Relaxed structures from a DFT study of these cases:
- WCl5 adsorbed on a full inhibitor layer of bis(dimethylamino)dimethylsilane (bound by SiMe2(NMe2)2 → SiC4H12N* + C2H6N*; 1.3 per nm²) on bare W(110)
- the reaction WCl5 → WCl4* + Cl* at a full inhibitor layer of bis(dimethylamino)dimethylsilane (bound by SiMe2(NMe2)2 → SiC4H12N* + C2H6N*; 1.3 per nm²) on bare W(110)
- the reaction WCl5 → WCl5* (between the inhibitors) at a full inhibitor layer of bis(dimethylamino)dimethylsilane (bound by SiMe2(NMe2)2 → SiC4H12N* + C2H6N*; 1.3 per nm²) on bare W(110)
- WCl5 adsorbed on a full inhibitor layer of bis(dimethylamino)dimethylsilane (bound by SiMe2(NMe2)2 → SiC4H12N* + C2H6N*; 1.3 per nm²), less one molecule per cell, on bare W(110)
- the reaction WCl5 → WCl4* + Cl* at a full inhibitor layer of bis(dimethylamino)dimethylsilane (bound by SiMe2(NMe2)2 → SiC4H12N* + C2H6N*; 1.3 per nm²), less one molecule per cell, on bare W(110)

They can include metastable forms and reference structures, such as a clean host or a free molecule. Learned potentials proposed many of the starting structures, and made any amorphous part.

A slab (C12Cl5H36N4Si2W85, net moment 1.8 μB), relaxed in r2SCAN+rVV10 with the first 42 atoms held:
144
Lattice="12.9382 0 0 -5.9863 11.47 0 0 0 27.5" pbc="T T F"
W 3.862 0.273 6
W 11.586 0.819 6
W 6.373 1.365 6
W 1.159 1.912 6
W 8.883 2.458 6
W 3.669 3.004 6
W -1.545 3.55 6
W 6.179 4.096 6
W 0.965 4.643 6
W 8.69 5.189 6
W 3.476 5.735 6
W -1.738 6.281 6
W 5.986 6.827 6
W 0.772 7.374 6
W 8.497 7.92 6
W 3.283 8.466 6
W -1.931 9.012 6
W 5.793 9.558 6
W 0.579 10.104 6
W -4.635 10.651 6
W 3.09 11.197 6
W 0 0 8.235
W 7.724 0.546 8.235
W 2.51 1.092 8.235
W 10.235 1.639 8.235
W 5.021 2.185 8.235
W -0.193 2.731 8.235
W 7.531 3.277 8.235
W 2.317 3.823 8.235
W 10.042 4.37 8.235
W 4.828 4.916 8.235
W -0.386 5.462 8.235
W 7.338 6.008 8.235
W 2.124 6.554 8.235
W -3.09 7.101 8.235
W 4.635 7.647 8.235
W -0.579 8.193 8.235
W 7.145 8.739 8.235
W 1.931 9.285 8.235
W -3.283 9.832 8.235
W 4.441 10.378 8.235
W -0.772 10.924 8.235
W -1.543 3.551 10.449
W 3.873 0.273 10.453
W 11.574 0.797 10.473
W 6.379 1.377 10.497
W 1.151 1.931 10.463
W 8.875 2.442 10.482
W 3.667 2.995 10.478
W 6.181 4.096 10.492
W 0.969 4.645 10.475
W 8.69 5.197 10.482
W 3.469 5.717 10.478
W -1.729 6.297 10.477
W 5.988 6.837 10.456
W 0.786 7.382 10.461
W 8.487 7.911 10.472
W 3.296 8.479 10.47
W -1.931 9.006 10.475
W 5.792 9.554 10.466
W 0.576 10.108 10.478
W -4.64 10.65 10.462
W 3.076 11.19 10.485
W 2.505 1.087 12.622
W 10.245 1.636 12.588
W -0.195 2.702 12.602
W 10.093 4.38 12.588
W 4.787 4.925 12.588
W -0.362 5.456 12.59
W 2.107 6.584 12.61
W 4.643 7.637 12.595
W 7.16 8.712 12.618
W -3.304 9.858 12.599
W -0.788 10.931 12.594
W -5.981 11.461 12.607
W 5.002 2.196 12.722
W 7.486 3.314 12.69
W 7.419 6.025 12.691
W -3.042 7.093 12.723
W -0.602 8.224 12.727
W 1.908 9.283 12.653
W 7.729 0.575 12.756
W 2.294 3.837 12.797
W 4.469 10.364 12.775
N 7.604 4.691 14.415
N -1.84 7.689 14.472
H 7.679 1.481 14.702
H 9.763 4.404 14.67
H -1.042 5.748 14.823
H -2.792 9.593 14.798
Si 3.062 2.015 14.898
H 5.675 2.473 14.861
H 5.559 4.835 14.915
Si 2.58 10.409 14.872
N 4.425 10.428 15.014
H 0.312 2.626 15.075
N 2.191 3.64 15.065
H 10.682 1.062 15.191
C 8.827 4.659 15.22
H 4.485 8.325 15.319
H 12.132 0.088 15.443
C 7.955 0.653 15.411
C 6.536 4.941 15.399
C -1.265 6.674 15.376
C -2.347 8.751 15.357
C 4.829 2.209 15.533
H 0.255 4.357 15.499
H 3.81 4.922 15.535
H 6.036 9.162 15.523
C 11.051 0.132 15.633
C 0.832 3.44 15.604
H 9.007 5.611 15.729
C 4.959 9.233 15.704
H 2.211 5.627 15.755
H 6.616 5.959 15.796
H -0.346 7.045 15.841
C 2.801 4.711 15.872
H 7.068 0.499 16.025
H 8.726 1.109 16.036
H 5.094 1.254 15.989
H 8.752 3.873 15.977
H -3.117 8.358 16.03
H -1.536 9.188 15.956
H 1.287 0.669 16.11
H 6.593 4.24 16.237
H -1.969 6.389 16.168
H 2.238 8.278 16.184
C 2.339 0.909 16.255
H 4.852 2.975 16.311
C 1.95 9.324 16.282
H 0.859 9.376 16.273
H -3.088 11.441 16.258
H 10.87 0.158 16.713
H 0.87 3.166 16.663
H 4.774 9.302 16.782
H 2.817 4.434 16.934
H 2.466 1.377 17.238
H 2.305 9.719 17.241
Cl 11.021 3.087 17.408
Cl 7.145 2.611 18.329
Cl 8.999 5.281 18.697
W 9.315 2.942 18.928
Cl 9.593 0.579 18.954
Cl 9.807 3.117 21.097

A slab (C12Cl5H36N4Si2W85), relaxed in r2SCAN+rVV10 with the first 42 atoms held:
144
Lattice="12.9382 0 0 -5.9863 11.47 0 0 0 27.5" pbc="T T F"
W 3.862 0.273 6
W 11.586 0.819 6
W 6.373 1.365 6
W 1.159 1.912 6
W 8.883 2.458 6
W 3.669 3.004 6
W -1.545 3.55 6
W 6.179 4.096 6
W 0.965 4.643 6
W 8.69 5.189 6
W 3.476 5.735 6
W -1.738 6.281 6
W 5.986 6.827 6
W 0.772 7.374 6
W 8.497 7.92 6
W 3.283 8.466 6
W -1.931 9.012 6
W 5.793 9.558 6
W 0.579 10.104 6
W -4.635 10.651 6
W 3.09 11.197 6
W 0 0 8.235
W 7.724 0.546 8.235
W 2.51 1.092 8.235
W 10.235 1.639 8.235
W 5.021 2.185 8.235
W -0.193 2.731 8.235
W 7.531 3.277 8.235
W 2.317 3.823 8.235
W 10.042 4.37 8.235
W 4.828 4.916 8.235
W -0.386 5.462 8.235
W 7.338 6.008 8.235
W 2.124 6.554 8.235
W -3.09 7.101 8.235
W 4.635 7.647 8.235
W -0.579 8.193 8.235
W 7.145 8.739 8.235
W 1.931 9.285 8.235
W -3.283 9.832 8.235
W 4.441 10.378 8.235
W -0.772 10.924 8.235
W 3.872 0.271 10.425
W -1.527 3.547 10.431
W 3.274 8.476 10.442
W 11.581 0.795 10.478
W 6.386 1.404 10.492
W 1.164 1.927 10.46
W 8.881 2.445 10.482
W 3.68 3.013 10.497
W 6.197 4.117 10.482
W 0.997 4.649 10.491
W 8.709 5.173 10.474
W 3.476 5.735 10.508
W -1.722 6.294 10.479
W 5.989 6.829 10.47
W 0.774 7.376 10.454
W 8.488 7.896 10.484
W -1.954 8.993 10.478
W 5.765 9.542 10.482
W 0.558 10.105 10.453
W -4.65 10.642 10.471
W 3.076 11.191 10.48
W 2.514 1.092 12.638
W 10.242 1.601 12.583
W 5.033 2.198 12.616
W -0.184 2.708 12.579
W 10.143 4.365 12.559
W -0.34 5.474 12.578
W 1.859 9.298 12.585
W -3.317 9.866 12.589
W -0.835 10.939 12.556
W 6.944 11.466 12.609
W 7.666 0.559 12.687
W 4.896 4.906 12.705
W 7.409 6.007 12.675
W 2.12 6.542 12.678
W 4.586 7.708 12.666
W -0.609 8.237 12.721
W 7.094 8.753 12.683
W 2.305 3.834 12.825
W -3.044 7.127 12.786
W 4.388 10.41 12.776
W 7.64 3.289 12.869
H 10.027 4.763 14.491
N -1.745 7.845 14.514
H 7.103 1.339 14.631
H -0.085 2.349 14.618
H 9.664 1.341 14.745
W 5.978 6.945 14.749
N 8.291 3.477 14.825
H -2.634 9.792 14.757
H -0.847 5.976 14.934
Cl 3.41 7.235 14.856
Si 2.275 10.348 14.855
H 10.387 3.057 14.965
H -0.27 4.122 15.048
Cl 8.393 6.48 14.97
Si 2.527 1.72 15.084
N 1.721 3.403 15.12
C 9.653 3.857 15.082
Cl 5.106 4.748 15.114
Cl 7.074 9.154 15.077
N 4.026 10.792 15.21
C 7.279 0.449 15.274
C 0.28 3.204 15.252
H 11.321 0.96 15.374
H 4.99 2.14 15.444
C -2.279 8.93 15.352
C 10.256 0.737 15.457
C -1.261 6.838 15.468
H 6.285 0.105 15.554
H 0.479 0.473 15.964
H 6.635 2.936 16.036
H -3.111 8.575 15.97
H -1.499 9.341 16.008
C 4.138 1.837 16.055
C 7.598 3.42 16.11
H 9.782 4.277 16.087
H 1.511 5.278 16.059
H -2.069 6.482 16.12
H -0.465 7.252 16.097
H 0.58 9.119 16.105
H 7.769 0.861 16.158
C 2.059 4.343 16.209
H 3.116 4.569 16.229
C 1.494 0.687 16.302
H 0.011 2.859 16.26
H 4.5 9.027 16.324
H 4.351 0.827 16.419
C 1.605 9.392 16.36
C 4.53 10.105 16.422
H -3.998 11.19 16.43
H 9.916 1.049 16.457
H 7.447 4.425 16.523
H 2.142 8.488 16.633
H 5.555 10.404 16.628
H 8.206 2.857 16.831
H 4.092 2.5 16.925
H 1.763 3.915 17.175
Cl 5.93 6.979 17.198
H 1.569 10.057 17.228
H 1.444 1.16 17.29
H 3.914 10.393 17.283

A slab (C12Cl5H36N4Si2W85), relaxed in r2SCAN+rVV10 with the first 42 atoms held:
144
Lattice="12.9382 0 0 -5.9863 11.47 0 0 0 27.5" pbc="T T F"
W 3.862 0.273 6
W 11.586 0.819 6
W 6.373 1.365 6
W 1.159 1.912 6
W 8.883 2.458 6
W 3.669 3.004 6
W -1.545 3.55 6
W 6.179 4.096 6
W 0.965 4.643 6
W 8.69 5.189 6
W 3.476 5.735 6
W -1.738 6.281 6
W 5.986 6.827 6
W 0.772 7.374 6
W 8.497 7.92 6
W 3.283 8.466 6
W -1.931 9.012 6
W 5.793 9.558 6
W 0.579 10.104 6
W -4.635 10.651 6
W 3.09 11.197 6
W 0 0 8.235
W 7.724 0.546 8.235
W 2.51 1.092 8.235
W 10.235 1.639 8.235
W 5.021 2.185 8.235
W -0.193 2.731 8.235
W 7.531 3.277 8.235
W 2.317 3.823 8.235
W 10.042 4.37 8.235
W 4.828 4.916 8.235
W -0.386 5.462 8.235
W 7.338 6.008 8.235
W 2.124 6.554 8.235
W -3.09 7.101 8.235
W 4.635 7.647 8.235
W -0.579 8.193 8.235
W 7.145 8.739 8.235
W 1.931 9.285 8.235
W -3.283 9.832 8.235
W 4.441 10.378 8.235
W -0.772 10.924 8.235
W 3.869 0.264 10.433
W -1.525 3.549 10.432
W 0.775 7.381 10.45
W 3.275 8.48 10.442
W 11.576 0.804 10.467
W 6.388 1.4 10.495
W 1.157 1.924 10.464
W 8.879 2.449 10.48
W 3.678 3.007 10.491
W 6.196 4.108 10.477
W 0.994 4.648 10.486
W 8.711 5.174 10.467
W 3.471 5.733 10.503
W -1.722 6.299 10.475
W 5.983 6.815 10.469
W 8.499 7.907 10.491
W -1.946 8.994 10.472
W 5.773 9.547 10.49
W 0.561 10.106 10.456
W -4.645 10.649 10.485
W 3.078 11.191 10.478
W 0 0.004 12.639
W 10.241 1.611 12.569
W 5.041 2.188 12.621
W -0.175 2.699 12.588
W 10.133 4.372 12.567
W -0.345 5.479 12.566
W 1.872 9.302 12.601
W -3.334 9.902 12.632
W -0.853 10.936 12.562
W 7.677 0.565 12.685
W 2.542 1.146 12.653
W 4.889 4.885 12.68
W 7.415 5.982 12.653
W 2.117 6.54 12.663
W 4.58 7.712 12.675
W -0.593 8.236 12.709
W 7.042 8.668 12.653
W 2.307 3.835 12.823
W -3.024 7.136 12.786
W 4.389 10.423 12.787
W 7.651 3.293 12.887
H 9.961 4.878 14.456
N -1.612 7.774 14.531
Cl -5.04 10.021 14.51
H 7.123 1.287 14.638
H 0 2.341 14.643
W 5.934 6.834 14.675
H 9.725 1.439 14.793
N 8.279 3.549 14.844
H -0.876 5.804 14.794
Cl 3.345 7.106 14.843
Cl 8.384 6.788 14.946
H -2.24 9.769 14.935
Si 2.391 10.355 14.862
Si 2.595 1.76 15.114
H 10.384 3.205 15.05
N 1.778 3.434 15.145
C 9.624 3.989 15.095
H -0.227 4.109 15.058
Cl 5.134 4.646 15.106
N 4.162 10.865 15.063
C 7.375 0.429 15.304
H 11.41 1.051 15.321
C 0.338 3.207 15.275
C 10.356 0.791 15.428
H 5.098 2.07 15.351
C -1.113 6.698 15.387
C -1.981 8.849 15.47
H 6.408 0.048 15.632
H -0.204 7.007 15.915
H 4.729 9.012 15.882
C 4.256 1.837 16.004
H 5.953 10.275 16.017
H 6.681 2.903 16.089
C 7.621 3.433 16.145
H 9.715 4.482 16.072
H 1.528 5.282 16.131
H -1.866 6.394 16.128
H -2.83 8.55 16.096
H -1.135 9.082 16.128
C 4.886 10.065 16.06
H 7.875 0.893 16.153
H 0.591 0.626 16.298
H 0.072 2.869 16.287
C 2.102 4.359 16.25
H 3.153 4.61 16.264
H 0.972 8.956 16.318
H 4.427 0.823 16.382
C 1.642 0.838 16.489
H 10.048 0.991 16.465
C 1.949 9.42 16.462
H 7.437 4.426 16.577
H -3.852 11.354 16.693
H 8.276 2.888 16.839
H 2.647 8.644 16.76
H 4.283 2.519 16.859
Cl 6.016 7.197 17.057
H 4.531 10.295 17.072
H 1.827 3.902 17.21
H 1.861 10.146 17.277
H 1.711 1.433 17.408

A slab (C6Cl5H18N2SiW85), relaxed in r2SCAN+rVV10 with the first 42 atoms held:
117
Lattice="12.9382 0 0 -5.9863 11.47 0 0 0 25" pbc="T T F"
W 3.862 0.273 6
W 11.586 0.819 6
W 6.373 1.365 6
W 1.159 1.912 6
W 8.883 2.458 6
W 3.669 3.004 6
W -1.545 3.55 6
W 6.179 4.096 6
W 0.965 4.643 6
W 8.69 5.189 6
W 3.476 5.735 6
W -1.738 6.281 6
W 5.986 6.827 6
W 0.772 7.374 6
W 8.497 7.92 6
W 3.283 8.466 6
W -1.931 9.012 6
W 5.793 9.558 6
W 0.579 10.104 6
W -4.635 10.651 6
W 3.09 11.197 6
W 0 0 8.235
W 7.724 0.546 8.235
W 2.51 1.092 8.235
W 10.235 1.639 8.235
W 5.021 2.185 8.235
W -0.193 2.731 8.235
W 7.531 3.277 8.235
W 2.317 3.823 8.235
W 10.042 4.37 8.235
W 4.828 4.916 8.235
W -0.386 5.462 8.235
W 7.338 6.008 8.235
W 2.124 6.554 8.235
W -3.09 7.101 8.235
W 4.635 7.647 8.235
W -0.579 8.193 8.235
W 7.145 8.739 8.235
W 1.931 9.285 8.235
W -3.283 9.832 8.235
W 4.441 10.378 8.235
W -0.772 10.924 8.235
W -1.74 6.289 10.45
W 3.855 0.267 10.484
W 11.57 0.806 10.487
W 6.386 1.369 10.483
W 1.181 1.912 10.48
W 8.876 2.43 10.479
W 3.675 2.996 10.45
W -1.547 3.56 10.455
W 6.187 4.104 10.479
W 0.954 4.629 10.491
W 8.681 5.177 10.476
W 3.465 5.729 10.473
W 5.992 6.837 10.457
W 0.767 7.365 10.468
W 8.495 7.914 10.481
W 3.293 8.473 10.468
W -1.926 9.014 10.452
W 5.792 9.564 10.474
W 0.577 10.119 10.469
W -4.637 10.651 10.488
W 3.089 11.198 10.5
W 10.04 4.39 12.546
W 10.248 1.617 12.646
W 5.004 2.177 12.607
W 4.819 4.912 12.554
W 2.151 6.594 12.646
W -3.112 7.116 12.595
W 4.655 7.647 12.602
W -0.606 8.236 12.603
W 7.136 8.655 12.627
W 1.893 9.271 12.619
W -0.761 10.942 12.613
W 6.96 11.411 12.639
W 2.55 1.15 12.671
W -0.208 2.725 12.684
W 7.494 3.295 12.693
W 2.282 3.805 12.749
W -0.431 5.52 12.688
W 7.353 5.992 12.726
W -3.286 9.791 12.668
W 7.746 0.57 12.776
W 4.5 10.375 12.798
N 7.398 4.639 14.467
Cl -4.235 11.215 14.553
H 7.807 1.468 14.729
Cl 11.238 2.726 14.848
W 0.629 3.866 14.792
H 5.304 4.331 14.783
H 9.476 4.961 14.848
Cl 2.693 5.23 14.906
H 4.016 7.952 14.923
Si 2.464 10.33 14.867
N 4.28 10.063 15.071
Cl -0.542 5.899 15.217
C 6.225 4.527 15.35
C 8.003 0.62 15.448
C 8.539 4.788 15.388
H 5.656 8.499 15.404
C 4.585 8.69 15.514
H 10.862 0.526 15.698
H 6.091 5.443 15.938
H 6.101 10.748 15.881
H 7.091 0.551 16.043
H 6.331 3.676 16.037
H 8.653 3.893 16.012
H 8.399 5.658 16.041
H 1.76 8.19 16.018
C 5.032 10.96 15.967
H 8.816 1.019 16.061
C 1.631 9.259 16.186
H 0.559 9.47 16.16
Cl 1.236 2.471 16.534
H 4.298 8.541 16.562
H 4.726 10.801 17.01
H 2.01 9.512 17.183

A slab (C6Cl5H18N2SiW85), relaxed in r2SCAN+rVV10 with the first 42 atoms held:
117
Lattice="12.9382 0 0 -5.9863 11.47 0 0 0 25" pbc="T T F"
W 3.862 0.273 6
W 11.586 0.819 6
W 6.373 1.365 6
W 1.159 1.912 6
W 8.883 2.458 6
W 3.669 3.004 6
W -1.545 3.55 6
W 6.179 4.096 6
W 0.965 4.643 6
W 8.69 5.189 6
W 3.476 5.735 6
W -1.738 6.281 6
W 5.986 6.827 6
W 0.772 7.374 6
W 8.497 7.92 6
W 3.283 8.466 6
W -1.931 9.012 6
W 5.793 9.558 6
W 0.579 10.104 6
W -4.635 10.651 6
W 3.09 11.197 6
W 0 0 8.235
W 7.724 0.546 8.235
W 2.51 1.092 8.235
W 10.235 1.639 8.235
W 5.021 2.185 8.235
W -0.193 2.731 8.235
W 7.531 3.277 8.235
W 2.317 3.823 8.235
W 10.042 4.37 8.235
W 4.828 4.916 8.235
W -0.386 5.462 8.235
W 7.338 6.008 8.235
W 2.124 6.554 8.235
W -3.09 7.101 8.235
W 4.635 7.647 8.235
W -0.579 8.193 8.235
W 7.145 8.739 8.235
W 1.931 9.285 8.235
W -3.283 9.832 8.235
W 4.441 10.378 8.235
W -0.772 10.924 8.235
W 3.689 2.979 10.427
W 3.858 0.265 10.48
W 11.584 0.81 10.489
W 6.383 1.36 10.485
W 1.157 1.922 10.468
W 8.885 2.438 10.471
W -1.537 3.562 10.469
W 6.19 4.103 10.472
W 0.96 4.644 10.476
W 8.688 5.187 10.479
W 3.468 5.723 10.466
W -1.748 6.292 10.465
W 5.987 6.835 10.466
W 0.763 7.373 10.479
W 8.47 7.911 10.469
W 3.288 8.464 10.484
W -1.932 9.012 10.478
W 5.783 9.557 10.465
W 0.582 10.108 10.472
W -4.642 10.653 10.476
W 3.084 11.186 10.482
W 10.242 1.639 12.587
W 5.039 2.233 12.599
W 2.373 3.789 12.634
W 10.048 4.328 12.583
W 4.819 4.914 12.59
W -3.117 7.065 12.644
W 4.656 7.651 12.594
W 7.142 8.709 12.631
W -3.342 9.798 12.61
W -5.965 11.453 12.602
W 7.73 0.578 12.736
W 2.502 1.039 12.659
W 7.493 3.295 12.698
W -0.385 5.445 12.701
W 7.385 5.989 12.733
W 2.109 6.547 12.741
W -0.58 8.277 12.652
W 1.902 9.294 12.651
W -0.809 10.897 12.664
W -0.182 2.773 12.762
W 4.452 10.37 12.787
N 7.394 4.626 14.461
Cl 4.25 0.939 14.572
H 7.558 1.58 14.572
Cl -1.486 7.036 14.588
W 1.242 4.457 14.699
H 5.248 4.585 14.779
H 9.508 4.61 14.848
Si 2.459 10.464 14.867
N 4.297 10.439 15.052
Cl -0.198 2.632 15.24
Cl 2.203 6.583 15.198
C 7.812 0.754 15.305
H 10.591 1.052 15.252
C 6.205 4.59 15.334
H 4.312 8.33 15.321
C 8.545 4.669 15.381
H 11.998 0.047 15.616
H 5.871 9.139 15.579
C 10.911 0.117 15.716
C 4.791 9.222 15.732
H 6.884 0.606 15.861
H 8.554 1.23 15.948
H 6.18 3.674 15.938
H 6.188 5.461 15.998
H 8.564 5.603 15.954
H 8.507 3.822 16.077
H 0.696 9.518 16.309
C 1.78 9.61 16.413
H 2.183 8.622 16.609
Cl 2.345 3.828 16.713
H 10.656 0.142 16.784
H 4.577 9.268 16.806
H 1.988 10.251 17.276
